Relaxed crystal structures

ScCo2C2 (P-3m1), relaxed in r2SCAN:
{"group": "P-3m1", "cell": {"a": 3.216, "c": 5.604}, "sites": [["Sc", "1a", 0, 0, 0], ["Co", "2d", "1/3", "2/3", 0.6372], ["C", "2d", "1/3", "2/3", 0.279]]}

ScCo2C2 (P63/mmc), relaxed in r2SCAN:
{"group": "P6_3/mmc", "cell": {"a": 3.205, "c": 11.269}, "sites": [["Sc", "2b", 0, 0, 0.25], ["Co", "4f", "1/3", "2/3", 0.931], ["C", "4f", "1/3", "2/3", 0.1108]]}

YCo2C2 (P63/mmc), relaxed in r2SCAN:
{"group": "P6_3/mmc", "cell": {"a": 3.312, "c": 11.77}, "sites": [["Y", "2b", 0, 0, 0.25], ["Co", "4f", "1/3", "2/3", 0.9364], ["C", "4f", "1/3", "2/3", 0.1018]]}

ScCo2C2 (I4/mmm), relaxed in r2SCAN:
{"group": "I4/mmm", "cell": {"a": 3.365, "c": 8.042}, "sites": [["Sc", "2a", 0, 0, 0], ["Co", "4d", 0, 0.5, 0.25], ["C", "4e", 0, 0, 0.4015]]}
